Relaxed structures from a DFT study of an adlayer of SiH3 on Sc/Si-terminated ScSi(010) (axes c < a < b)

They can include metastable forms and reference structures, such as a clean host or a free molecule. Learned potentials proposed many of the starting structures, and made any amorphous part.

A slab (H9Sc32Si35), relaxed in rev-vdW-DF2 with the first 32 atoms held:
76
Lattice="10.8048 0 0 -0.896 10.7675 0 0 0 25" pbc="T T F"
Sc 0.619 0.673 6
Sc 6.022 0.673 6
Sc 3.096 3.365 6
Sc 8.499 3.365 6
Sc 0.171 6.057 6
Sc 5.574 6.057 6
Sc 2.648 8.749 6
Sc 8.051 8.749 6
Si 3.321 0.673 6.562
Si 8.723 0.673 6.562
Si 0.395 3.365 6.562
Si 5.798 3.365 6.562
Si 2.873 6.057 6.562
Si 8.275 6.057 6.562
Si -0.053 8.749 6.562
Si 5.35 8.749 6.562
Si 4.559 2.019 8.182
Si 9.961 2.019 8.182
Si 1.634 4.711 8.182
Si 7.036 4.711 8.182
Si 4.111 7.403 8.182
Si 9.514 7.403 8.182
Si 1.186 10.095 8.182
Si 6.588 10.095 8.182
Sc 1.858 2.019 8.744
Sc 7.26 2.019 8.744
Sc 4.335 4.711 8.744
Sc 9.738 4.711 8.744
Sc 1.41 7.403 8.744
Sc 6.812 7.403 8.744
Sc 3.887 10.095 8.744
Sc 9.289 10.095 8.744
Sc 4.566 2.005 10.944
Sc 9.94 2.034 10.928
Sc 7.045 4.686 10.928
Sc 4.117 7.399 10.949
Sc 9.526 7.391 10.934
Sc 1.191 10.11 10.926
Sc 6.564 10.072 10.95
Sc 1.634 4.751 10.951
Si 7.252 1.993 11.502
Si 1.897 2.096 11.451
Si 4.339 4.702 11.514
Si 1.398 7.42 11.488
Si 6.83 7.381 11.511
Si 3.887 10.1 11.508
Si 9.247 10.051 11.458
Si 9.751 4.72 11.552
Si 0.612 0.718 12.832
Si 8.454 3.338 13.105
Si 5.619 6.022 13.12
Si 2.64 8.748 13.067
Si 6.013 0.656 13.201
Si 3.081 3.378 13.179
Si 0.218 6.118 13.16
Si 8.049 8.709 13.153
Sc 5.79 3.354 13.609
Sc 3.221 0.62 13.662
Sc 8.818 0.671 13.689
Sc 8.332 6 13.706
Sc 2.939 6.117 13.699
Sc 5.306 8.695 13.683
Sc -0.022 8.91 13.732
Sc 0.294 3.323 13.78
H 9.981 1.735 15.023
H 1.016 10.229 14.961
Si 0.374 0.479 15.216
H 8.832 5.76 15.675
H 1.268 1.538 15.849
H 3.146 6.351 15.759
Si 9.95 4.679 15.956
Si 4.176 7.508 15.992
H -0.018 5.6 16.815
H 5.086 6.75 16.927
H 3.305 8.343 16.899
H 9.125 3.891 16.951

A slab (H12Sc32Si36), relaxed in rev-vdW-DF2 with the first 32 atoms held:
80
Lattice="10.8048 0 0 -0.896 10.7675 0 0 0 25" pbc="T T F"
Sc 0.619 0.673 6
Sc 6.022 0.673 6
Sc 3.096 3.365 6
Sc 8.499 3.365 6
Sc 0.171 6.057 6
Sc 5.574 6.057 6
Sc 2.648 8.749 6
Sc 8.051 8.749 6
Si 3.321 0.673 6.562
Si 8.723 0.673 6.562
Si 0.395 3.365 6.562
Si 5.798 3.365 6.562
Si 2.873 6.057 6.562
Si 8.275 6.057 6.562
Si -0.053 8.749 6.562
Si 5.35 8.749 6.562
Si 4.559 2.019 8.182
Si 9.961 2.019 8.182
Si 1.634 4.711 8.182
Si 7.036 4.711 8.182
Si 4.111 7.403 8.182
Si 9.514 7.403 8.182
Si 1.186 10.095 8.182
Si 6.588 10.095 8.182
Sc 1.858 2.019 8.744
Sc 7.26 2.019 8.744
Sc 4.335 4.711 8.744
Sc 9.738 4.711 8.744
Sc 1.41 7.403 8.744
Sc 6.812 7.403 8.744
Sc 3.887 10.095 8.744
Sc 9.289 10.095 8.744
Sc 4.566 2.006 10.95
Sc 9.944 2.032 10.929
Sc 7.035 4.679 10.939
Sc 1.627 4.759 10.945
Sc 9.524 7.392 10.934
Sc 1.198 10.119 10.931
Sc 6.572 10.064 10.938
Sc 4.113 7.399 10.951
Si 1.894 2.103 11.445
Si 7.253 1.986 11.503
Si 4.33 4.703 11.52
Si 1.396 7.431 11.495
Si 6.827 7.377 11.515
Si 3.895 10.097 11.502
Si 9.254 10.056 11.464
Si 9.746 4.719 11.555
Si 0.633 0.719 12.844
Si 6.041 0.632 13.144
Si 8.449 3.332 13.102
Si 3.054 3.396 13.145
Si 5.611 6.02 13.123
Si 2.635 8.77 13.077
Si 0.21 6.12 13.157
Si 8.05 8.704 13.15
Sc 3.281 0.669 13.749
Sc 8.832 0.665 13.707
Sc 5.755 3.314 13.7
Sc 8.326 5.994 13.719
Sc 2.929 6.134 13.709
Sc 5.306 8.692 13.694
Sc -0.03 8.909 13.74
Sc 0.282 3.323 13.792
H 9.981 1.762 15.001
H 0.952 10.227 14.996
Si 0.368 0.477 15.225
H 3.842 0.813 15.733
H 8.83 5.762 15.684
H 3.078 6.374 15.773
H 1.24 1.527 15.891
Si 4.859 1.976 15.995
Si 9.963 4.697 15.97
Si 4.106 7.533 15.996
H 5.867 1.132 16.739
H 0.003 5.641 16.794
H 3.232 8.418 16.843
H 9.159 3.918 16.985
H 5.008 6.805 16.96
H 4.056 2.66 17.076

A slab (H12Sc32Si36), relaxed in rev-vdW-DF2 with the first 32 atoms held:
80
Lattice="10.8048 0 0 -0.896 10.7675 0 0 0 25" pbc="T T F"
Sc 0.619 0.673 6
Sc 6.022 0.673 6
Sc 3.096 3.365 6
Sc 8.499 3.365 6
Sc 0.171 6.057 6
Sc 5.574 6.057 6
Sc 2.648 8.749 6
Sc 8.051 8.749 6
Si 3.321 0.673 6.562
Si 8.723 0.673 6.562
Si 0.395 3.365 6.562
Si 5.798 3.365 6.562
Si 2.873 6.057 6.562
Si 8.275 6.057 6.562
Si -0.053 8.749 6.562
Si 5.35 8.749 6.562
Si 4.559 2.019 8.182
Si 9.961 2.019 8.182
Si 1.634 4.711 8.182
Si 7.036 4.711 8.182
Si 4.111 7.403 8.182
Si 9.514 7.403 8.182
Si 1.186 10.095 8.182
Si 6.588 10.095 8.182
Sc 1.858 2.019 8.744
Sc 7.26 2.019 8.744
Sc 4.335 4.711 8.744
Sc 9.738 4.711 8.744
Sc 1.41 7.403 8.744
Sc 6.812 7.403 8.744
Sc 3.887 10.095 8.744
Sc 9.289 10.095 8.744
Sc 4.559 2.019 10.934
Sc 9.962 2.019 10.935
Sc 1.632 4.71 10.942
Sc 7.035 4.71 10.942
Sc 4.112 7.403 10.934
Sc 9.514 7.403 10.934
Sc 1.184 10.094 10.942
Sc 6.587 10.094 10.942
Si 1.862 2.02 11.506
Si 7.264 2.02 11.506
Si 4.336 4.716 11.506
Si 9.738 4.715 11.506
Si 1.414 7.404 11.505
Si 6.817 7.404 11.506
Si 3.888 10.099 11.506
Si 9.29 10.099 11.506
Si 0.594 0.703 13.114
Si 5.997 0.703 13.113
Si 3.128 3.343 13.115
Si 8.53 3.343 13.115
Si 0.146 6.087 13.113
Si 5.548 6.087 13.114
Si 2.68 8.727 13.115
Si 8.082 8.727 13.115
Sc 3.281 0.63 13.694
Sc 8.683 0.63 13.695
Sc 0.451 3.428 13.693
Sc 5.854 3.428 13.692
Sc 2.832 6.014 13.695
Sc 8.235 6.014 13.694
Sc 0.004 8.811 13.692
Sc 5.406 8.812 13.692
H 6.055 3.648 15.75
H 0.645 3.654 15.751
H 0.207 9.029 15.751
H 5.598 9.038 15.751
Si 1.698 4.79 15.996
Si 7.109 4.784 15.995
Si 1.261 10.165 15.995
Si 6.651 10.175 15.996
H 1.311 0.242 16.913
H 6.695 0.257 16.905
H 2.605 4.007 16.908
H 8.018 3.997 16.903
H 0.849 5.64 16.907
H 6.26 5.63 16.909
H 2.173 9.377 16.9
H 7.556 9.392 16.91

A slab (H12Sc32Si36), relaxed in rev-vdW-DF2 with the first 32 atoms held:
80
Lattice="10.8048 0 0 -0.896 10.7675 0 0 0 25" pbc="T T F"
Sc 0.619 0.673 6
Sc 6.022 0.673 6
Sc 3.096 3.365 6
Sc 8.499 3.365 6
Sc 0.171 6.057 6
Sc 5.574 6.057 6
Sc 2.648 8.749 6
Sc 8.051 8.749 6
Si 3.321 0.673 6.562
Si 8.723 0.673 6.562
Si 0.395 3.365 6.562
Si 5.798 3.365 6.562
Si 2.873 6.057 6.562
Si 8.275 6.057 6.562
Si -0.053 8.749 6.562
Si 5.35 8.749 6.562
Si 4.559 2.019 8.182
Si 9.961 2.019 8.182
Si 1.634 4.711 8.182
Si 7.036 4.711 8.182
Si 4.111 7.403 8.182
Si 9.514 7.403 8.182
Si 1.186 10.095 8.182
Si 6.588 10.095 8.182
Sc 1.858 2.019 8.744
Sc 7.26 2.019 8.744
Sc 4.335 4.711 8.744
Sc 9.738 4.711 8.744
Sc 1.41 7.403 8.744
Sc 6.812 7.403 8.744
Sc 3.887 10.095 8.744
Sc 9.289 10.095 8.744
Sc 4.561 2.019 10.942
Sc 9.963 2.019 10.942
Sc 1.634 4.711 10.931
Sc 7.036 4.711 10.932
Sc 4.11 7.402 10.942
Sc 9.512 7.402 10.942
Sc 1.186 10.095 10.937
Sc 6.588 10.095 10.937
Si 1.86 2.021 11.506
Si 7.262 2.021 11.506
Si 4.335 4.711 11.503
Si 9.738 4.711 11.503
Si 1.408 7.401 11.506
Si 6.811 7.401 11.506
Si 3.887 10.095 11.509
Si 9.289 10.095 11.509
Si 0.644 0.653 13.114
Si 6.046 0.653 13.115
Si 3.066 3.396 13.113
Si 8.468 3.396 13.113
Si 0.202 6.026 13.113
Si 5.604 6.026 13.113
Si 2.624 8.769 13.114
Si 8.026 8.769 13.115
Sc 3.358 0.721 13.691
Sc 8.761 0.721 13.691
Sc 0.34 3.311 13.696
Sc 5.742 3.311 13.696
Sc 2.928 6.111 13.696
Sc 8.331 6.111 13.696
Sc -0.09 8.7 13.691
Sc 5.312 8.7 13.691
H 0.146 3.061 15.751
H 5.538 3.07 15.751
H 3.125 6.358 15.751
H 8.535 6.352 15.751
Si 4.485 1.933 15.996
Si 9.894 1.928 15.996
Si 4.18 7.492 15.996
Si 9.588 7.489 15.996
H -0.053 1.069 16.89
H 5.344 1.08 16.895
H 3.583 2.712 16.918
H 8.996 2.707 16.923
H -0.314 6.71 16.918
H 5.08 6.714 16.921
H 3.321 8.349 16.891
H 8.729 8.343 16.895

A slab (H15Sc32Si37), relaxed in rev-vdW-DF2 with the first 32 atoms held:
84
Lattice="10.8048 0 0 -0.896 10.7675 0 0 0 25" pbc="T T F"
Sc 0.619 0.673 6
Sc 6.022 0.673 6
Sc 3.096 3.365 6
Sc 8.499 3.365 6
Sc 0.171 6.057 6
Sc 5.574 6.057 6
Sc 2.648 8.749 6
Sc 8.051 8.749 6
Si 3.321 0.673 6.562
Si 8.723 0.673 6.562
Si 0.395 3.365 6.562
Si 5.798 3.365 6.562
Si 2.873 6.057 6.562
Si 8.275 6.057 6.562
Si -0.053 8.749 6.562
Si 5.35 8.749 6.562
Si 4.559 2.019 8.182
Si 9.961 2.019 8.182
Si 1.634 4.711 8.182
Si 7.036 4.711 8.182
Si 4.111 7.403 8.182
Si 9.514 7.403 8.182
Si 1.186 10.095 8.182
Si 6.588 10.095 8.182
Sc 1.858 2.019 8.744
Sc 7.26 2.019 8.744
Sc 4.335 4.711 8.744
Sc 9.738 4.711 8.744
Sc 1.41 7.403 8.744
Sc 6.812 7.403 8.744
Sc 3.887 10.095 8.744
Sc 9.289 10.095 8.744
Sc 9.967 2.048 10.933
Sc 4.088 7.388 10.945
Sc 9.5 7.411 10.94
Sc 1.185 10.109 10.937
Sc 6.566 10.09 10.928
Sc 4.581 2.002 10.955
Sc 1.644 4.726 10.956
Sc 7.059 4.688 10.954
Si 1.872 2.036 11.497
Si 4.352 4.689 11.499
Si 9.739 4.727 11.538
Si 1.392 7.412 11.511
Si 6.787 7.38 11.453
Si 3.887 10.091 11.526
Si 9.286 10.124 11.476
Si 7.284 1.999 11.554
Si 8.022 8.739 12.953
Si 0.595 0.725 13.083
Si 3.144 3.338 13.129
Si 8.549 3.349 13.15
Si 0.139 6.097 13.136
Si 5.585 6.05 13.083
Si 2.635 8.747 13.102
Si 6.018 0.651 13.186
Sc 3.238 0.61 13.73
Sc 0.482 3.443 13.727
Sc 5.886 3.407 13.732
Sc 2.873 6.047 13.679
Sc 5.31 8.674 13.724
Sc -0.079 8.837 13.682
Sc 8.744 0.57 13.757
Sc 8.229 6.133 13.83
H 7.825 7.522 15.568
H 7.752 9.946 15.554
H 2.732 0.696 15.736
H 4.933 8.493 15.742
Si 8.8 8.76 15.674
H 6.348 3.338 15.756
H 0.64 3.762 15.76
Si 3.9 7.318 15.948
Si 0.67 10.396 15.902
Si 7.357 4.511 16.026
Si 1.679 4.936 15.966
H 0.522 0.585 16.427
H 8.473 3.679 16.602
H 0.781 5.829 16.782
H 2.926 8.095 16.785
H 4.719 6.523 16.925
H 2.555 4.217 16.958
H 1.198 9.703 17.128
H 6.656 5.104 17.215
H 8.949 8.798 17.18

A slab (H15Sc32Si37), relaxed in rev-vdW-DF2 with the first 32 atoms held:
84
Lattice="10.8048 0 0 -0.896 10.7675 0 0 0 25" pbc="T T F"
Sc 0.619 0.673 6
Sc 6.022 0.673 6
Sc 3.096 3.365 6
Sc 8.499 3.365 6
Sc 0.171 6.057 6
Sc 5.574 6.057 6
Sc 2.648 8.749 6
Sc 8.051 8.749 6
Si 3.321 0.673 6.562
Si 8.723 0.673 6.562
Si 0.395 3.365 6.562
Si 5.798 3.365 6.562
Si 2.873 6.057 6.562
Si 8.275 6.057 6.562
Si -0.053 8.749 6.562
Si 5.35 8.749 6.562
Si 4.559 2.019 8.182
Si 9.961 2.019 8.182
Si 1.634 4.711 8.182
Si 7.036 4.711 8.182
Si 4.111 7.403 8.182
Si 9.514 7.403 8.182
Si 1.186 10.095 8.182
Si 6.588 10.095 8.182
Sc 1.858 2.019 8.744
Sc 7.26 2.019 8.744
Sc 4.335 4.711 8.744
Sc 9.738 4.711 8.744
Sc 1.41 7.403 8.744
Sc 6.812 7.403 8.744
Sc 3.887 10.095 8.744
Sc 9.289 10.095 8.744
Sc 4.559 1.988 10.93
Sc 9.961 2.05 10.936
Sc 1.667 4.711 10.947
Sc 7.067 4.713 10.93
Sc 4.113 7.369 10.947
Sc 9.513 7.437 10.944
Sc 1.152 10.092 10.944
Sc 6.558 10.092 10.936
Si 1.859 2.019 11.51
Si 4.371 4.678 11.511
Si 9.754 4.734 11.49
Si 1.411 7.402 11.489
Si 6.812 7.401 11.509
Si 3.866 10.076 11.49
Si 9.257 10.125 11.511
Si 7.26 2.019 11.558
Si 5.963 0.613 13.13
Si 0.577 0.715 13.112
Si 3.147 3.32 13.117
Si 8.554 3.428 13.13
Si 5.622 6.01 13.116
Si 0.185 6.071 13.088
Si 2.635 8.733 13.089
Si 8.005 8.787 13.112
Sc 3.233 0.598 13.722
Sc 8.657 0.732 13.738
Sc 5.868 3.301 13.73
Sc 0.485 3.44 13.724
Sc 2.898 6.033 13.683
Sc 8.342 6.149 13.722
Sc 5.282 8.653 13.723
Sc -0.077 8.771 13.679
H 2.787 0.536 15.739
H 6.28 2.935 15.703
H 0.879 3.543 15.748
H 8.366 6.6 15.737
H 5.218 8.249 15.745
Si 7.424 1.884 15.978
Si 1.954 4.682 15.963
Si 4.172 7.084 15.962
Si 9.41 7.767 15.953
Si 0.813 10.166 15.953
H 0.671 0.258 16.625
H 8.466 8.73 16.623
H 2.969 3.839 16.687
H 5.098 6.142 16.682
H 6.6 1.02 16.902
H 8.228 2.786 16.883
H 1.215 5.438 17.03
H 3.362 7.759 17.032
H 10.188 7.121 17.064
H 1.521 9.442 17.064

A slab (H15Sc32Si37), relaxed in rev-vdW-DF2 with the first 32 atoms held:
84
Lattice="10.8048 0 0 -0.896 10.7675 0 0 0 25" pbc="T T F"
Sc 0.619 0.673 6
Sc 6.022 0.673 6
Sc 3.096 3.365 6
Sc 8.499 3.365 6
Sc 0.171 6.057 6
Sc 5.574 6.057 6
Sc 2.648 8.749 6
Sc 8.051 8.749 6
Si 3.321 0.673 6.562
Si 8.723 0.673 6.562
Si 0.395 3.365 6.562
Si 5.798 3.365 6.562
Si 2.873 6.057 6.562
Si 8.275 6.057 6.562
Si -0.053 8.749 6.562
Si 5.35 8.749 6.562
Si 4.559 2.019 8.182
Si 9.961 2.019 8.182
Si 1.634 4.711 8.182
Si 7.036 4.711 8.182
Si 4.111 7.403 8.182
Si 9.514 7.403 8.182
Si 1.186 10.095 8.182
Si 6.588 10.095 8.182
Sc 1.858 2.019 8.744
Sc 7.26 2.019 8.744
Sc 4.335 4.711 8.744
Sc 9.738 4.711 8.744
Sc 1.41 7.403 8.744
Sc 6.812 7.403 8.744
Sc 3.887 10.095 8.744
Sc 9.289 10.095 8.744
Sc 4.554 2 10.913
Sc 9.974 2.043 10.943
Sc 7.058 4.727 10.947
Sc 1.149 10.089 10.948
Sc 6.562 10.089 10.924
Sc 1.663 4.707 10.954
Sc 4.122 7.369 10.962
Sc 9.51 7.429 10.953
Si 3.848 10.058 11.445
Si 1.866 2.013 11.516
Si 7.276 2.042 11.501
Si 4.373 4.685 11.537
Si 9.749 4.728 11.509
Si 1.417 7.402 11.5
Si 6.804 7.409 11.534
Si 9.259 10.121 11.52
Si 5.981 0.639 12.933
Si 0.596 0.706 13.127
Si 3.145 3.315 13.127
Si 5.61 6.032 13.148
Si 0.184 6.069 13.1
Si 2.659 8.74 13.096
Si 7.999 8.792 13.128
Si 8.526 3.405 13.164
Sc 3.283 0.602 13.735
Sc 8.647 0.713 13.688
Sc 0.481 3.431 13.719
Sc 2.887 6.023 13.707
Sc 8.339 6.151 13.733
Sc -0.074 8.766 13.685
Sc 5.842 3.231 13.759
Sc 5.297 8.783 13.862
H 5.615 1.901 15.508
H 4.785 10.304 15.586
H 2.818 0.485 15.742
Si 6.68 0.729 15.684
H 0.842 3.508 15.747
H 5.43 7.93 15.744
H 8.401 6.556 15.755
Si 1.938 4.632 15.956
Si 4.317 6.838 15.97
Si 9.43 7.742 15.956
Si 0.895 10.075 15.964
H 5.254 5.777 16.494
H 8.483 8.695 16.637
H 0.788 0.117 16.744
H 2.942 3.772 16.675
H 1.216 5.397 17.029
H 1.694 9.319 16.989
H -0.58 7.103 17.059
H 6.819 0.844 17.189
H 3.686 7.441 17.198

A slab (H15Sc32Si37), relaxed in rev-vdW-DF2 with the first 32 atoms held:
84
Lattice="10.8048 0 0 -0.896 10.7675 0 0 0 25" pbc="T T F"
Sc 0.619 0.673 6
Sc 6.022 0.673 6
Sc 3.096 3.365 6
Sc 8.499 3.365 6
Sc 0.171 6.057 6
Sc 5.574 6.057 6
Sc 2.648 8.749 6
Sc 8.051 8.749 6
Si 3.321 0.673 6.562
Si 8.723 0.673 6.562
Si 0.395 3.365 6.562
Si 5.798 3.365 6.562
Si 2.873 6.057 6.562
Si 8.275 6.057 6.562
Si -0.053 8.749 6.562
Si 5.35 8.749 6.562
Si 4.559 2.019 8.182
Si 9.961 2.019 8.182
Si 1.634 4.711 8.182
Si 7.036 4.711 8.182
Si 4.111 7.403 8.182
Si 9.514 7.403 8.182
Si 1.186 10.095 8.182
Si 6.588 10.095 8.182
Sc 1.858 2.019 8.744
Sc 7.26 2.019 8.744
Sc 4.335 4.711 8.744
Sc 9.738 4.711 8.744
Sc 1.41 7.403 8.744
Sc 6.812 7.403 8.744
Sc 3.887 10.095 8.744
Sc 9.289 10.095 8.744
Sc 4.534 2.02 10.932
Sc 9.978 2.032 10.932
Sc 7.024 4.747 10.946
Sc 6.588 10.088 10.924
Sc 1.657 4.687 10.965
Sc 4.126 7.37 10.965
Sc 9.509 7.436 10.961
Sc 1.163 10.088 10.964
Si 7.26 2.027 11.42
Si 9.761 4.753 11.441
Si 1.857 2.014 11.547
Si 1.425 7.391 11.504
Si 3.858 10.056 11.453
Si 9.278 10.12 11.541
Si 4.358 4.688 11.59
Si 6.806 7.414 11.567
Si 6.007 0.679 12.9
Si 8.498 3.387 12.894
Si 0.167 6.051 13.086
Si 2.669 8.729 13.123
Si 8.027 8.785 13.148
Si 0.597 0.71 13.155
Si 3.12 3.312 13.169
Si 5.594 6.06 13.229
Sc 8.643 0.776 13.711
Sc 2.839 5.999 13.735
Sc -0.057 8.754 13.703
Sc 3.317 0.602 13.762
Sc 0.305 3.403 13.85
Sc 8.34 6.074 13.783
Sc 5.357 8.91 13.771
Sc 5.94 3.231 13.862
H 9.633 4.09 15.344
H 7.334 3.839 15.425
H 4.688 10.118 15.437
H 5.496 1.716 15.471
Si 6.605 0.569 15.584
Si 8.617 2.883 15.563
H 2.859 0.457 15.768
H 1.114 3.304 15.772
H 8.299 6.675 15.755
Si 2.052 4.529 16.016
Si 9.393 7.797 15.96
Si 0.921 10.058 15.975
H 3.205 3.748 16.6
H 8.47 8.804 16.598
H 0.836 0.094 16.788
H 1.731 9.273 16.975
H 6.71 0.573 17.095
H 8.608 2.841 17.079
H 10.115 7.134 17.105
H 1.34 5.118 17.206

A slab (H18Sc32Si38), relaxed in rev-vdW-DF2 with the first 32 atoms held:
88
Lattice="10.8048 0 0 -0.896 10.7675 0 0 0 25" pbc="T T F"
Sc 0.619 0.673 6
Sc 6.022 0.673 6
Sc 3.096 3.365 6
Sc 8.499 3.365 6
Sc 0.171 6.057 6
Sc 5.574 6.057 6
Sc 2.648 8.749 6
Sc 8.051 8.749 6
Si 3.321 0.673 6.562
Si 8.723 0.673 6.562
Si 0.395 3.365 6.562
Si 5.798 3.365 6.562
Si 2.873 6.057 6.562
Si 8.275 6.057 6.562
Si -0.053 8.749 6.562
Si 5.35 8.749 6.562
Si 4.559 2.019 8.182
Si 9.961 2.019 8.182
Si 1.634 4.711 8.182
Si 7.036 4.711 8.182
Si 4.111 7.403 8.182
Si 9.514 7.403 8.182
Si 1.186 10.095 8.182
Si 6.588 10.095 8.182
Sc 1.858 2.019 8.744
Sc 7.26 2.019 8.744
Sc 4.335 4.711 8.744
Sc 9.738 4.711 8.744
Sc 1.41 7.403 8.744
Sc 6.812 7.403 8.744
Sc 3.887 10.095 8.744
Sc 9.289 10.095 8.744
Sc 4.535 2.014 10.931
Sc 9.98 2.031 10.935
Sc 7.04 4.735 10.931
Sc 6.578 10.074 10.935
Sc 1.669 4.699 10.976
Sc 4.127 7.369 10.976
Sc 9.508 7.437 10.964
Sc 1.151 10.098 10.964
Si 7.26 2.018 11.426
Si 9.77 4.753 11.448
Si 3.848 10.059 11.448
Si 1.416 7.397 11.506
Si 1.857 2.019 11.557
Si 4.366 4.683 11.579
Si 6.813 7.403 11.557
Si 9.264 10.118 11.556
Si 6.008 0.663 12.897
Si 8.507 3.379 12.896
Si 0.175 6.05 13.098
Si 2.656 8.745 13.098
Si 0.59 0.717 13.163
Si 3.124 3.322 13.174
Si 5.62 6.033 13.174
Si 8.005 8.774 13.163
Sc 8.62 0.768 13.747
Sc -0.066 8.762 13.715
Sc 3.32 0.609 13.794
Sc 2.891 6.04 13.755
Sc 8.339 6.062 13.795
Sc 5.944 3.23 13.859
Sc 0.318 3.411 13.876
Sc 5.298 8.821 13.877
H 5.435 1.788 15.42
H 7.336 3.857 15.419
H 9.634 4.087 15.361
H 4.505 10.246 15.363
Si 6.505 0.603 15.585
Si 8.607 2.891 15.584
H 2.767 0.546 15.775
H 1.135 3.319 15.767
H 8.353 6.624 15.775
H 5.459 8.013 15.767
Si 2.119 4.53 15.99
Si 4.333 6.933 15.99
Si 9.439 7.749 15.98
Si 0.839 10.138 15.98
H 3.246 3.704 16.553
H 5.249 5.877 16.553
H 0.685 0.194 16.678
H 8.531 8.729 16.675
H 6.534 0.632 17.099
H 8.58 2.861 17.098
H -0.586 7.061 17.067
H 1.592 9.417 17.065
H 1.434 5.139 17.185
H 3.669 7.565 17.185

A slab (H18Sc32Si38), relaxed in rev-vdW-DF2 with the first 32 atoms held:
88
Lattice="10.8048 0 0 -0.896 10.7675 0 0 0 25" pbc="T T F"
Sc 0.619 0.673 6
Sc 6.022 0.673 6
Sc 3.096 3.365 6
Sc 8.499 3.365 6
Sc 0.171 6.057 6
Sc 5.574 6.057 6
Sc 2.648 8.749 6
Sc 8.051 8.749 6
Si 3.321 0.673 6.562
Si 8.723 0.673 6.562
Si 0.395 3.365 6.562
Si 5.798 3.365 6.562
Si 2.873 6.057 6.562
Si 8.275 6.057 6.562
Si -0.053 8.749 6.562
Si 5.35 8.749 6.562
Si 4.559 2.019 8.182
Si 9.961 2.019 8.182
Si 1.634 4.711 8.182
Si 7.036 4.711 8.182
Si 4.111 7.403 8.182
Si 9.514 7.403 8.182
Si 1.186 10.095 8.182
Si 6.588 10.095 8.182
Sc 1.858 2.019 8.744
Sc 7.26 2.019 8.744
Sc 4.335 4.711 8.744
Sc 9.738 4.711 8.744
Sc 1.41 7.403 8.744
Sc 6.812 7.403 8.744
Sc 3.887 10.095 8.744
Sc 9.289 10.095 8.744
Sc 4.559 2.021 10.931
Sc 9.961 2.02 10.931
Sc 1.164 10.096 10.945
Sc 6.567 10.096 10.945
Sc 1.661 4.713 10.952
Sc 7.064 4.713 10.952
Sc 4.112 7.397 10.959
Sc 9.514 7.397 10.959
Si 1.859 2.022 11.511
Si 7.262 2.022 11.511
Si 4.358 4.706 11.509
Si 9.76 4.706 11.509
Si 1.412 7.401 11.503
Si 6.814 7.401 11.503
Si 3.87 10.101 11.506
Si 9.272 10.101 11.506
Si 0.573 0.704 13.104
Si 5.976 0.704 13.104
Si 3.15 3.339 13.112
Si 8.552 3.339 13.112
Si 0.177 6.064 13.112
Si 5.579 6.064 13.112
Si 2.651 8.738 13.104
Si 8.053 8.738 13.104
Sc 0.49 3.422 13.727
Sc 5.893 3.422 13.727
Sc -0.038 8.784 13.68
Sc 5.364 8.784 13.68
Sc 3.223 0.608 13.753
Sc 8.625 0.608 13.753
Sc 2.874 6.029 13.798
Sc 8.276 6.029 13.798
H 0.929 3.199 15.743
H 6.331 3.199 15.743
H 2.719 0.62 15.758
H 8.121 0.62 15.758
H 3.258 6.459 15.75
H 8.661 6.458 15.75
Si 0.739 10.242 15.944
Si 6.142 10.241 15.944
Si 1.91 4.413 15.97
Si 7.313 4.413 15.97
Si 4.3 7.656 15.958
Si 9.703 7.656 15.958
H 0.534 0.338 16.496
H 5.936 0.338 16.497
H 3.077 3.667 16.556
H 8.478 3.667 16.556
H -0.184 6.892 16.867
H 5.218 6.891 16.867
H 3.422 8.456 16.878
H 8.824 8.456 16.878
H 1.215 5.072 17.122
H 6.617 5.072 17.122
H 1.363 9.577 17.138
H 6.766 9.577 17.138

A slab (H18Sc32Si38), relaxed in rev-vdW-DF2 with the first 32 atoms held:
88
Lattice="10.8048 0 0 -0.896 10.7675 0 0 0 25" pbc="T T F"
Sc 0.619 0.673 6
Sc 6.022 0.673 6
Sc 3.096 3.365 6
Sc 8.499 3.365 6
Sc 0.171 6.057 6
Sc 5.574 6.057 6
Sc 2.648 8.749 6
Sc 8.051 8.749 6
Si 3.321 0.673 6.562
Si 8.723 0.673 6.562
Si 0.395 3.365 6.562
Si 5.798 3.365 6.562
Si 2.873 6.057 6.562
Si 8.275 6.057 6.562
Si -0.053 8.749 6.562
Si 5.35 8.749 6.562
Si 4.559 2.019 8.182
Si 9.961 2.019 8.182
Si 1.634 4.711 8.182
Si 7.036 4.711 8.182
Si 4.111 7.403 8.182
Si 9.514 7.403 8.182
Si 1.186 10.095 8.182
Si 6.588 10.095 8.182
Sc 1.858 2.019 8.744
Sc 7.26 2.019 8.744
Sc 4.335 4.711 8.744
Sc 9.738 4.711 8.744
Sc 1.41 7.403 8.744
Sc 6.812 7.403 8.744
Sc 3.887 10.095 8.744
Sc 9.289 10.095 8.744
Sc 4.561 2.016 10.931
Sc 9.96 2.022 10.931
Sc 1.657 4.708 10.944
Sc 1.162 10.097 10.944
Sc 7.064 4.713 10.952
Sc 4.117 7.407 10.959
Sc 9.508 7.399 10.959
Sc 6.56 10.092 10.952
Si 1.858 2.019 11.507
Si 7.261 2.019 11.515
Si 4.358 4.706 11.505
Si 9.756 4.705 11.509
Si 1.41 7.403 11.504
Si 6.812 7.402 11.503
Si 3.868 10.101 11.509
Si 9.266 10.1 11.506
Si 0.573 0.71 13.1
Si 5.967 0.694 13.115
Si 3.143 3.329 13.101
Si 8.554 3.343 13.116
Si 0.164 6.06 13.107
Si 5.585 6.071 13.109
Si 2.655 8.746 13.106
Si 8.039 8.734 13.109
Sc 8.631 0.614 13.73
Sc 5.89 3.423 13.729
Sc 2.864 6.019 13.681
Sc -0.046 8.787 13.681
Sc 3.217 0.608 13.753
Sc 0.499 3.43 13.754
Sc 8.273 6.032 13.794
Sc 5.35 8.773 13.796
H 2.684 0.65 15.75
H 8.697 6.419 15.744
H 4.925 8.383 15.746
H 8.22 0.795 15.761
H 6.289 3.252 15.764
H 1.026 3.395 15.753
Si 2.105 4.543 15.949
Si 0.71 10.269 15.945
Si 7.295 4.45 15.97
Si 3.862 7.206 15.962
Si 9.756 7.602 15.959
Si 6.322 10.361 15.969
H 0.487 0.37 16.459
H 3.222 3.675 16.465
H 6.066 0.347 16.572
H 8.441 3.695 16.581
H -0.098 6.796 16.796
H 2.909 8.015 16.792
H 8.917 8.36 16.948
H 4.694 6.449 16.958
H 6.609 5.16 17.097
H 7.006 9.659 17.102
H 1.496 5.166 17.173
H 1.318 9.647 17.17
